Relaxed structures from a DFT study of these cases:
- Hf(NO3)4 adsorbed on a full inhibitor layer of bis(dimethylamino)dimethylsilane (bound by SiMe2(NMe2)2 + H* → SiC4H12N* + C2H7N; 2.1 per nm²) on amorphous SiO2 with 4.1 OH per nm²
- the reaction O-H* + Hf(NO3)4 → O-Hf(NO3)3* + HNO3 at a full inhibitor layer of bis(dimethylamino)dimethylsilane (bound by SiMe2(NMe2)2 + H* → SiC4H12N* + C2H7N; 2.1 per nm²) on amorphous SiO2 with 4.1 OH per nm²
- the reaction O-[C4H12NSi]* + Hf(NO3)4 → O-Hf(NO3)3* + [C4H12NSi]NO3 at a full inhibitor layer of bis(dimethylamino)dimethylsilane (bound by SiMe2(NMe2)2 + H* → SiC4H12N* + C2H7N; 2.1 per nm²) on amorphous SiO2 with 4.1 OH per nm²
- Hf(NO3)4 adsorbed on a full inhibitor layer of bis(dimethylamino)dimethylsilane (bound by SiMe2(NMe2)2 + H* → SiC4H12N* + C2H7N; 2.1 per nm²), less one molecule per cell, on amorphous SiO2 with 4.1 OH per nm²
- the reaction O-H* + Hf(NO3)4 → O-Hf(NO3)3* + HNO3 at a full inhibitor layer of bis(dimethylamino)dimethylsilane (bound by SiMe2(NMe2)2 + H* → SiC4H12N* + C2H7N; 2.1 per nm²), less one molecule per cell, on amorphous SiO2 with 4.1 OH per nm²
- the reaction O-[C4H12NSi]* + Hf(NO3)4 → O-Hf(NO3)3* + [C4H12NSi]NO3 at a full inhibitor layer of bis(dimethylamino)dimethylsilane (bound by SiMe2(NMe2)2 + H* → SiC4H12N* + C2H7N; 2.1 per nm²), less one molecule per cell, on amorphous SiO2 with 4.1 OH per nm²

They can include metastable forms and reference structures, such as a clean host or a free molecule. Learned potentials proposed many of the starting structures, and made any amorphous part.

A slab (C8H34HfN6O72Si31), relaxed in r2SCAN+rVV10 with the first 34 atoms held:
152
Lattice="12.0481 0 0 -0.1842 12.0409 0 0 0 30" pbc="T T F"
H 6.495 8.504 6
H 1.397 2.37 6.221
H 5.891 4.253 6.189
H 11.44 11.547 6.235
O 0.269 11.591 6.618
O 0.771 2.226 6.933
O 8.161 3.645 7.092
H 10.633 4.226 7.212
Si 6.606 3.958 7.436
Si 6.571 8.685 7.449
Si 0.771 0.764 7.654
O 7.192 10.182 7.744
H 2.94 4.14 7.884
Si 9.444 3.98 8.027
O 5.941 2.668 8.148
O 7.549 7.546 8.092
O 5.076 8.57 8.086
O 2.237 0.405 8.21
O 6.488 5.182 8.481
O 9.145 0.083 8.704
O 11.695 0.874 8.784
O 9.067 5.368 8.81
O 3.884 10.753 8.875
O 9.703 2.679 8.951
Si 7.654 6.183 8.968
Si 7.948 10.878 9.001
Si 3.326 0.06 9.346
Si 10.2 1.178 9.301
Si 4.285 9.267 9.312
O 8.806 9.659 9.647
O 2.968 8.441 9.835
O 6.863 11.426 10.101
O 5.329 9.28 10.562
O 2.308 11.819 10.685
Si 3.016 4.3 9.331
O 3.04 5.897 9.455
O 4.472 1.161 9.66
Si 5.363 2.512 9.663
O 4.378 3.738 9.993
O 1.797 3.628 10.165
O 7.306 6.468 10.515
Si 2.863 7.021 10.568
O 6.541 2.625 10.781
O 10.344 1.089 10.906
Si 9.178 9.471 11.218
O 1.414 6.792 11.258
O 10.66 10.024 11.457
O 11.732 3.259 11.567
O 4.134 7.036 11.588
Si 1.298 3.326 11.679
Si 7.09 11.49 11.709
O 9.05 3.16 11.769
O 9 7.963 11.754
Si 10.457 2.346 11.937
Si 4.972 8.403 11.922
Si 7.607 2.44 11.988
Si 7.662 7.062 11.967
Si 2.003 0.31 12.126
O 7.942 0.863 12.055
O 8.158 10.355 12.109
O 1.986 1.944 12.216
O 0.299 11.872 12.305
O 6.405 7.95 12.524
O 1.66 4.592 12.661
Si 1.135 6.139 12.717
Si 11.43 10.632 12.733
O 5.843 11.317 12.724
O 3.98 9.256 12.871
O 7.949 5.884 13.016
O 11.645 6.209 13.24
O 0.31 9.405 13.221
O 2.714 11.617 13.26
O 10.752 1.806 13.432
O 7.081 2.81 13.474
H 4.961 5.381 13.702
O 1.894 7.179 13.729
O 10.382 11.233 13.839
Si 3.353 10.29 13.954
Si 1.115 8.507 14.3
Si 5.925 11.325 14.384
Si 10.264 0.673 14.471
O 9.313 4.185 14.543
Si 8.528 5.617 14.507
H 7.96 10.34 14.508
H 4.859 3.909 14.662
C 4.702 4.989 14.69
O 8.718 1.004 14.794
Si 7.35 1.91 14.824
H 3.637 5.175 14.839
Si 11.223 6.569 14.794
O 6.177 0.805 14.893
O 9.627 6.779 14.856
O 2.249 9.505 14.87
O 7.101 10.373 14.938
O 4.527 10.748 14.94
H 10.138 4.191 15.049
H 5.797 8.105 15.044
O -0.04 7.919 15.28
O 7.349 5.582 15.587
H 2.151 3.523 15.719
O 11.654 5.329 15.728
O 11.061 0.771 15.899
Si 5.73 5.836 15.984
C 5.482 7.668 15.993
H 0.683 2.649 16.148
H 7.454 3.719 16.144
O 7.227 2.778 16.166
H 4.43 7.919 16.156
H 2.47 6.487 16.261
O 9.835 10.296 16.394
C 1.427 3.356 16.521
H 10.392 1.924 16.663
H 6.063 8.169 16.769
H 4.339 3.503 16.916
Si 0.635 4.965 16.992
O 9.861 2.596 17.241
C 1.912 6.307 17.183
O 1.277 11.775 17.216
H 1.952 2.873 17.347
O 8.737 8.66 17.353
N 9.457 9.599 17.423
N 1.504 10.519 17.448
N 5.479 5.154 17.527
H 9.967 5.789 17.536
H 1.457 7.249 17.495
O 0.404 9.838 17.47
Hf 11.16 11.624 17.538
O 2.577 10.061 17.634
C 4.802 3.908 17.813
H 2.645 6.021 17.943
O 9.479 0.638 18.211
N 9.239 1.884 18.165
H 5.499 3.152 18.198
N 11.659 4.846 18.362
H 6.705 6.609 18.431
C 10.442 5.624 18.504
O 9.964 10.049 18.518
O 12.016 1.484 18.571
H 4.016 4.054 18.569
C 6.167 5.694 18.686
O 8.498 2.438 18.903
H 10.619 6.606 18.97
H 6.897 4.975 19.082
H 9.723 5.087 19.133
H 1.138 3.958 19.503
H 5.46 5.931 19.491
C 0.226 4.542 19.641
O 11.79 11.659 19.63
N 0.251 0.872 19.665
H 0.481 5.451 20.206
H 11.599 3.943 20.262
O 0.757 1.389 20.608

A slab (C8H33HfN5O69Si31), relaxed in r2SCAN+rVV10 with the first 34 atoms held:
147
Lattice="12.0481 0 0 -0.1842 12.0409 0 0 0 30" pbc="T T F"
H 6.495 8.504 6
H 1.397 2.37 6.221
H 5.891 4.253 6.189
H 11.44 11.547 6.235
O 0.269 11.591 6.618
O 0.771 2.226 6.933
O 8.161 3.645 7.092
H 10.633 4.226 7.212
Si 6.606 3.958 7.436
Si 6.571 8.685 7.449
Si 0.771 0.764 7.654
O 7.192 10.182 7.744
H 2.94 4.14 7.884
Si 9.444 3.98 8.027
O 5.941 2.668 8.148
O 7.549 7.546 8.092
O 5.076 8.57 8.086
O 2.237 0.405 8.21
O 6.488 5.182 8.481
O 9.145 0.083 8.704
O 11.695 0.874 8.784
O 9.067 5.368 8.81
O 3.884 10.753 8.875
O 9.703 2.679 8.951
Si 7.654 6.183 8.968
Si 7.948 10.878 9.001
Si 3.326 0.06 9.346
Si 10.2 1.178 9.301
Si 4.285 9.267 9.312
O 8.806 9.659 9.647
O 2.968 8.441 9.835
O 6.863 11.426 10.101
O 5.329 9.28 10.562
O 2.308 11.819 10.685
Si 3.007 4.295 9.333
O 3.01 5.89 9.47
O 4.471 1.163 9.659
Si 5.36 2.515 9.663
O 4.375 3.743 9.99
O 1.795 3.601 10.162
O 7.299 6.468 10.513
Si 2.856 7.025 10.577
O 6.533 2.628 10.787
O 10.35 1.088 10.903
Si 9.183 9.469 11.219
O 1.415 6.813 11.288
O 10.671 9.995 11.478
O 11.724 3.264 11.572
O 4.138 7.036 11.584
Si 1.291 3.314 11.678
O 8.998 7.961 11.748
Si 7.092 11.498 11.707
O 9.045 3.16 11.764
Si 10.451 2.345 11.934
Si 4.976 8.402 11.92
O 7.958 0.866 12.031
Si 7.603 2.439 11.99
Si 7.661 7.065 11.961
Si 2 0.289 12.135
O 8.154 10.352 12.109
O 1.962 1.925 12.223
O 0.308 11.822 12.33
O 6.409 7.955 12.524
O 1.663 4.588 12.649
Si 1.142 6.137 12.737
O 5.846 11.354 12.727
Si 11.433 10.588 12.77
O 4 9.261 12.871
O 7.948 5.895 13.014
O 11.657 6.204 13.275
O 0.291 9.36 13.294
O 2.723 11.603 13.265
O 10.752 1.783 13.419
O 7.071 2.788 13.48
H 4.997 5.488 13.584
O 1.91 7.15 13.767
O 10.363 11.196 13.849
Si 3.367 10.279 13.965
H 7.867 10.228 14.275
Si 10.245 0.65 14.45
H 4.854 3.962 14.447
Si 1.138 8.479 14.361
Si 5.93 11.346 14.386
O 9.328 4.178 14.46
C 4.72 5.041 14.542
Si 8.545 5.606 14.49
O 8.698 0.959 14.744
H 3.657 5.243 14.695
Si 7.369 1.901 14.836
Si 11.238 6.537 14.837
O 6.177 0.813 14.945
O 9.638 6.765 14.878
O 2.3 9.464 14.882
O 7.146 10.407 14.887
O 4.542 10.752 14.945
H 10.159 4.158 14.954
H 1.963 3.583 15.121
H 5.809 8.096 15.093
H 0.625 2.482 15.44
O 0.013 7.852 15.362
O 7.358 5.535 15.569
O 11.611 5.262 15.739
O 11.023 0.745 15.872
C 1.351 3.145 15.914
Si 5.722 5.787 15.913
C 5.503 7.62 16.027
H 7.469 3.743 16.099
O 7.365 2.782 16.172
H 4.457 7.878 16.212
H 1.999 2.537 16.545
H 4.311 3.38 16.595
H 10.211 2.94 16.75
H 2.411 6.069 16.785
H 6.104 8.078 16.815
O 0.368 10.509 16.754
Si 0.528 4.501 16.87
O 9.636 10.275 17.053
N 5.371 5.009 17.392
C 4.748 3.708 17.537
H 9.494 4.368 17.511
C 1.735 5.715 17.569
Hf 11.016 11.927 17.585
C 10.17 3.514 17.676
N 8.665 10.758 17.75
H 5.469 2.946 17.852
N 0.578 9.863 17.861
O 7.612 10.242 17.89
H 1.231 6.585 17.991
O 1.36 8.977 17.96
N 11.498 3.933 18.099
O 1.025 0.882 18.169
H 3.948 3.745 18.288
H 2.358 5.272 18.348
O 8.989 11.895 18.312
H 9.704 2.879 18.438
H 6.441 6.446 18.497
C 5.971 5.47 18.63
O -0.148 10.301 18.832
H 6.738 4.771 18.991
N 0.518 1.411 19.232
O 11.304 1.129 19.362
C 11.443 4.588 19.4
H 10.805 5.485 19.388
H 5.214 5.568 19.419
H 0.389 4.877 19.734
O 1.134 2.047 20.018
H 11.029 3.899 20.142

A slab (C8H34HfN6O72Si31), relaxed in r2SCAN+rVV10 with the first 34 atoms held:
152
Lattice="12.0481 0 0 -0.1842 12.0409 0 0 0 30" pbc="T T F"
H 6.495 8.504 6
H 1.397 2.37 6.221
H 5.891 4.253 6.189
H 11.44 11.547 6.235
O 0.269 11.591 6.618
O 0.771 2.226 6.933
O 8.161 3.645 7.092
H 10.633 4.226 7.212
Si 6.606 3.958 7.436
Si 6.571 8.685 7.449
Si 0.771 0.764 7.654
O 7.192 10.182 7.744
H 2.94 4.14 7.884
Si 9.444 3.98 8.027
O 5.941 2.668 8.148
O 7.549 7.546 8.092
O 5.076 8.57 8.086
O 2.237 0.405 8.21
O 6.488 5.182 8.481
O 9.145 0.083 8.704
O 11.695 0.874 8.784
O 9.067 5.368 8.81
O 3.884 10.753 8.875
O 9.703 2.679 8.951
Si 7.654 6.183 8.968
Si 7.948 10.878 9.001
Si 3.326 0.06 9.346
Si 10.2 1.178 9.301
Si 4.285 9.267 9.312
O 8.806 9.659 9.647
O 2.968 8.441 9.835
O 6.863 11.426 10.101
O 5.329 9.28 10.562
O 2.308 11.819 10.685
Si 3.005 4.299 9.334
O 3.015 5.895 9.468
O 4.472 1.162 9.66
Si 5.358 2.517 9.66
O 4.372 3.742 9.989
O 1.793 3.614 10.169
O 7.314 6.465 10.517
Si 2.855 7.024 10.58
O 6.543 2.64 10.768
O 10.354 1.094 10.906
Si 9.191 9.48 11.216
O 1.415 6.795 11.291
O 10.675 10.022 11.46
O 11.737 3.258 11.596
O 4.139 7.036 11.586
Si 1.304 3.319 11.689
O 9.011 7.972 11.746
Si 7.095 11.499 11.705
O 9.056 3.162 11.774
Si 10.46 2.342 11.949
Si 4.98 8.401 11.92
O 7.951 0.874 12.02
Si 7.608 2.449 11.973
Si 7.677 7.072 11.962
Si 2.014 0.297 12.136
O 8.164 10.362 12.11
O 1.984 1.932 12.223
O 0.32 11.837 12.34
O 6.418 7.957 12.518
O 1.685 4.583 12.666
O 5.856 11.342 12.729
Si 1.157 6.129 12.753
Si 11.444 10.597 12.756
O 4.008 9.264 12.871
O 7.983 5.918 13.028
O 11.686 6.18 13.329
O 0.299 9.356 13.25
O 2.749 11.618 13.257
O 10.75 1.769 13.436
O 7.055 2.807 13.452
H 5.033 5.322 13.658
O 1.931 7.168 13.751
O 10.373 11.19 13.845
Si 3.375 10.289 13.959
Si 1.146 8.494 14.33
H 7.862 10.226 14.293
Si 10.216 0.628 14.444
Si 5.929 11.352 14.387
O 9.358 4.219 14.465
Si 8.57 5.644 14.511
H 4.912 3.864 14.633
C 4.758 4.944 14.647
O 8.667 0.971 14.708
Si 7.338 1.915 14.801
H 3.691 5.134 14.778
O 6.146 0.83 14.917
Si 11.268 6.551 14.885
O 9.669 6.788 14.914
O 2.289 9.49 14.86
O 7.158 10.441 14.914
O 4.548 10.747 14.948
H 5.91 8.11 15.057
H 9.998 4.105 15.179
O 0.03 7.901 15.354
H 2.139 3.43 15.649
O 7.383 5.58 15.589
O 10.911 0.74 15.924
O 11.674 5.335 15.856
C 5.449 7.644 15.93
H 4.375 7.845 15.898
Si 5.751 5.819 15.951
H 0.691 2.557 16.128
O 7.336 2.798 16.138
H 7.435 3.762 16.074
H 2.494 6.425 16.165
H 10.569 1.983 16.41
O 9.864 10.023 16.443
C 1.449 3.258 16.48
O 0.475 10.938 16.714
O 10.222 2.903 16.849
H 5.848 8.155 16.806
H 4.445 3.427 16.864
Si 0.733 4.884 17.018
C 2.059 6.179 17.135
H 2.011 2.764 17.273
O 8.272 8.766 17.263
N 8.972 9.717 17.323
N 5.477 5.145 17.493
H 1.669 7.101 17.569
N 0.74 10.084 17.646
O 1.739 9.448 17.71
Hf 10.686 11.681 17.667
C 4.867 3.862 17.769
H 2.879 5.834 17.77
N 9.502 2.557 17.892
H 10.364 6.121 17.948
O 9.48 1.324 18.187
H 5.595 3.148 18.174
O 8.941 10.574 18.303
H 6.564 6.685 18.434
O 8.93 3.391 18.508
H 4.057 3.968 18.506
N 11.887 4.772 18.494
O 11.843 10.022 18.528
O 0.3 0.896 18.646
C 6.068 5.744 18.677
C 10.982 5.871 18.812
H 6.814 5.078 19.128
H 11.512 6.781 19.139
H 1.24 3.502 19.422
H 5.303 5.953 19.437
H 10.308 5.573 19.62
C 0.575 4.331 19.671
N 11.911 0.695 19.868
O 10.698 11.985 19.901
H 1.179 5.134 20.122
H 11.928 3.975 20.439
O 0.391 1.169 20.821

A slab (C8H34HfN6O72Si31), relaxed in r2SCAN+rVV10 with the first 34 atoms held:
152
Lattice="12.0481 0 0 -0.1842 12.0409 0 0 0 30" pbc="T T F"
H 6.495 8.504 6
H 1.397 2.37 6.221
H 5.891 4.253 6.189
H 11.44 11.547 6.235
O 0.269 11.591 6.618
O 0.771 2.226 6.933
O 8.161 3.645 7.092
H 10.633 4.226 7.212
Si 6.606 3.958 7.436
Si 6.571 8.685 7.449
Si 0.771 0.764 7.654
O 7.192 10.182 7.744
H 2.94 4.14 7.884
Si 9.444 3.98 8.027
O 5.941 2.668 8.148
O 7.549 7.546 8.092
O 5.076 8.57 8.086
O 2.237 0.405 8.21
O 6.488 5.182 8.481
O 9.145 0.083 8.704
O 11.695 0.874 8.784
O 9.067 5.368 8.81
O 3.884 10.753 8.875
O 9.703 2.679 8.951
Si 7.654 6.183 8.968
Si 7.948 10.878 9.001
Si 3.326 0.06 9.346
Si 10.2 1.178 9.301
Si 4.285 9.267 9.312
O 8.806 9.659 9.647
O 2.968 8.441 9.835
O 6.863 11.426 10.101
O 5.329 9.28 10.562
O 2.308 11.819 10.685
Si 3.013 4.307 9.342
O 2.983 5.898 9.524
O 4.474 1.167 9.667
Si 5.372 2.518 9.671
O 4.388 3.751 9.989
O 1.805 3.604 10.168
O 7.316 6.462 10.519
Si 2.832 7.043 10.627
O 6.561 2.638 10.796
O 10.367 1.08 10.897
Si 9.21 9.468 11.206
O 1.41 6.815 11.391
O 10.709 9.995 11.398
O 11.766 3.26 11.615
O 4.124 7.065 11.624
Si 1.338 3.335 11.699
O 9.024 7.96 11.738
Si 7.12 11.488 11.705
O 9.103 3.155 11.849
Si 10.514 2.302 11.943
Si 4.973 8.431 11.934
O 7.999 0.858 12.004
Si 7.632 2.422 12.001
Si 7.663 7.094 11.96
Si 2.024 0.319 12.13
O 8.194 10.356 12.099
O 2.019 1.95 12.226
O 0.316 11.886 12.306
O 6.428 8.012 12.493
O 1.749 4.591 12.673
Si 11.486 10.594 12.678
O 5.894 11.357 12.746
Si 1.207 6.124 12.864
O 3.995 9.313 12.867
O 7.913 5.95 13.054
O 0.455 9.404 13.087
O 2.76 11.671 13.268
O 10.778 1.733 13.418
O 7.143 2.751 13.507
H 9.448 3.959 13.577
O 11.789 6.051 13.574
O 1.962 7.212 13.828
O 10.381 11.121 13.766
Si 3.391 10.343 13.966
Si 1.184 8.583 14.282
Si 10.323 0.566 14.441
H 5.013 6.758 14.433
H 7.953 10.237 14.391
Si 5.984 11.318 14.407
O 9.43 4.323 14.472
Si 8.583 5.715 14.517
O 8.784 0.911 14.778
O 9.648 6.914 14.805
Si 7.452 1.863 14.869
H 1.043 2.322 14.865
O 2.281 9.59 14.889
O 7.14 10.308 14.901
O 6.263 0.776 14.977
Si 11.237 6.687 15
O 4.572 10.772 14.954
H 4.451 4.649 15.062
H 5.9 8.151 15.071
O -0.059 8.148 15.225
H 11.767 3.43 15.252
C 5.277 7.298 15.345
H 1.391 3.983 15.367
C 0.73 3.131 15.527
O 11.274 0.619 15.746
O 7.499 5.584 15.683
H 4.358 7.673 15.796
H 4.731 3.14 15.942
C 4.398 4.182 16.047
H 7.478 3.749 16.077
O 7.428 2.784 16.172
H 3.345 4.174 16.353
O 11.596 5.965 16.392
H 10.947 11.949 16.388
Si 6.182 6.212 16.538
H 3.119 1.673 17.045
H 10.291 3.524 17.016
N 5.202 4.9 17.014
O 10.1 10.337 17.095
O 1.972 7.217 17.156
H 1.952 0.383 17.327
Si 0.854 2.566 17.278
H 9.557 1.97 17.435
O 10.132 8.182 17.422
N 10.682 9.332 17.407
C 2.238 1.395 17.626
H 7.453 7.959 17.659
C 10.204 2.773 17.801
O -0.134 9.309 17.752
O 1.371 4.208 17.892
Hf -0.037 7.083 18.005
C 6.895 7.085 18.003
N 2.515 7.881 18.146
O 3.656 8.226 18.139
N 11.51 2.251 18.177
H 5.671 3.239 18.235
C 5.238 4.246 18.305
H 7.593 6.443 18.547
H 2.521 1.373 18.678
H 9.714 3.242 18.66
H 4.223 4.142 18.715
H 6.123 7.426 18.694
H 10.797 0.399 18.893
O 10.375 5.866 18.879
H 5.826 4.824 19.017
O 1.698 8.102 19.092
C 11.428 1.238 19.215
N 1.281 4.466 19.173
O 0.946 5.649 19.443
H 0.365 0.85 19.468
N 10.259 6.596 19.938
O 1.506 3.638 20.004
O 11.101 7.575 19.958
H 10.984 1.655 20.125
O 9.461 6.392 20.795

A slab (C4H22HfN4O69Si30), relaxed in r2SCAN+rVV10 with the first 34 atoms held:
130
Lattice="12.0481 0 0 -0.1842 12.0409 0 0 0 30" pbc="T T F"
H 6.495 8.504 6
H 1.397 2.37 6.221
H 5.891 4.253 6.189
H 11.44 11.547 6.235
O 0.269 11.591 6.618
O 0.771 2.226 6.933
O 8.161 3.645 7.092
H 10.633 4.226 7.212
Si 6.606 3.958 7.436
Si 6.571 8.685 7.449
Si 0.771 0.764 7.654
O 7.192 10.182 7.744
H 2.94 4.14 7.884
Si 9.444 3.98 8.027
O 5.941 2.668 8.148
O 7.549 7.546 8.092
O 5.076 8.57 8.086
O 2.237 0.405 8.21
O 6.488 5.182 8.481
O 9.145 0.083 8.704
O 11.695 0.874 8.784
O 9.067 5.368 8.81
O 3.884 10.753 8.875
O 9.703 2.679 8.951
Si 7.654 6.183 8.968
Si 7.948 10.878 9.001
Si 3.326 0.06 9.346
Si 10.2 1.178 9.301
Si 4.285 9.267 9.312
O 8.806 9.659 9.647
O 2.968 8.441 9.835
O 6.863 11.426 10.101
O 5.329 9.28 10.562
O 2.308 11.819 10.685
Si 3.019 4.3 9.338
O 2.992 5.893 9.504
O 4.474 1.167 9.665
Si 5.374 2.516 9.671
O 4.393 3.752 9.989
O 1.815 3.591 10.163
O 7.29 6.475 10.508
Si 2.848 7.035 10.607
O 6.559 2.64 10.796
O 10.363 1.077 10.898
Si 9.19 9.469 11.216
O 1.424 6.81 11.364
O 10.678 10.001 11.467
O 11.756 3.264 11.574
O 4.132 7.053 11.611
Si 1.326 3.312 11.685
O 9.001 7.956 11.732
Si 7.106 11.49 11.709
O 9.095 3.157 11.841
Si 10.508 2.309 11.934
Si 4.968 8.426 11.931
O 7.985 0.86 12.007
Si 7.625 2.425 12.005
Si 7.64 7.095 11.951
Si 2.017 0.292 12.139
O 8.172 10.355 12.104
O 1.982 1.922 12.222
O 0.331 11.809 12.338
O 6.412 8.006 12.512
O 1.737 4.568 12.663
O 5.875 11.359 12.746
Si 1.208 6.103 12.817
Si 11.442 10.582 12.764
O 3.978 9.287 12.868
O 7.875 5.927 13.018
O 0.304 9.32 13.232
O 2.764 11.644 13.267
O 10.796 1.765 13.41
O 11.751 6.062 13.444
O 7.141 2.766 13.509
H 9.434 3.97 13.562
O 1.943 7.166 13.825
O 10.397 11.175 13.869
Si 3.388 10.319 13.972
Si 1.174 8.522 14.33
O 9.437 4.366 14.444
Si 5.974 11.326 14.409
Si 10.344 0.652 14.494
Si 8.539 5.722 14.483
H 8.009 10.38 14.518
H 4.784 6.944 14.728
O 9.617 6.937 14.732
O 8.777 0.927 14.762
Si 7.448 1.872 14.872
Si 11.176 6.556 14.89
O 2.274 9.548 14.882
O 7.132 10.32 14.907
O 6.252 0.788 14.967
O 4.572 10.749 14.954
H 4.359 4.733 15.077
H 5.942 8.181 15.241
O 0.011 7.953 15.356
O 7.462 5.609 15.648
C 5.265 7.401 15.597
O 11.273 0.844 15.788
H 4.658 3.157 15.826
C 4.345 4.19 16.024
H 7.491 3.747 16.091
O 7.449 2.783 16.179
H 4.489 7.881 16.197
O 11.495 5.778 16.258
H 3.306 4.152 16.38
H 11.154 0.239 16.529
Si 6.191 6.161 16.617
N 5.209 4.822 17.005
O 10.092 10.519 17.302
O 10.133 8.339 17.431
N 10.704 9.496 17.434
O 2.058 7.692 17.451
Hf -0.038 7.186 17.58
O -0.077 9.438 17.578
H 7.568 7.764 17.822
H 5.712 3.077 18.085
C 7.001 6.879 18.118
C 5.277 4.07 18.247
N 2.467 6.71 18.215
O 1.509 5.909 18.526
H 7.706 6.177 18.57
O 3.589 6.596 18.575
H 4.274 3.943 18.669
O 10.789 5.953 18.906
H 6.276 7.178 18.875
H 5.883 4.597 18.982
O 11.73 7.705 19.711
N 10.969 6.687 19.956
O 10.486 6.461 21.014

A molecule (C4H12N2O3Si), relaxed in r2SCAN+rVV10:
22
C4H12N2O3Si
Si 0.123 0.505 -0.49
C -1.029 1.111 -1.81
H -2.016 1.359 -1.42
H -0.626 2.015 -2.269
H -1.149 0.359 -2.592
C 1.88 0.397 -1.063
H 1.988 -0.389 -1.813
H 2.578 0.196 -0.252
H 2.169 1.341 -1.528
C 0.457 -1.898 0.867
N -0.417 -0.951 0.198
C -1.819 -1.194 0.489
H 1.499 -1.7 0.624
H 0.352 -1.845 1.957
H 0.219 -2.919 0.55
H -2.106 -2.203 0.174
H -2.455 -0.485 -0.04
H -2.031 -1.107 1.562
O 1.317 0.869 2.01
N 0.636 1.851 1.785
O 0.459 2.809 2.484
O -0.03 1.879 0.574
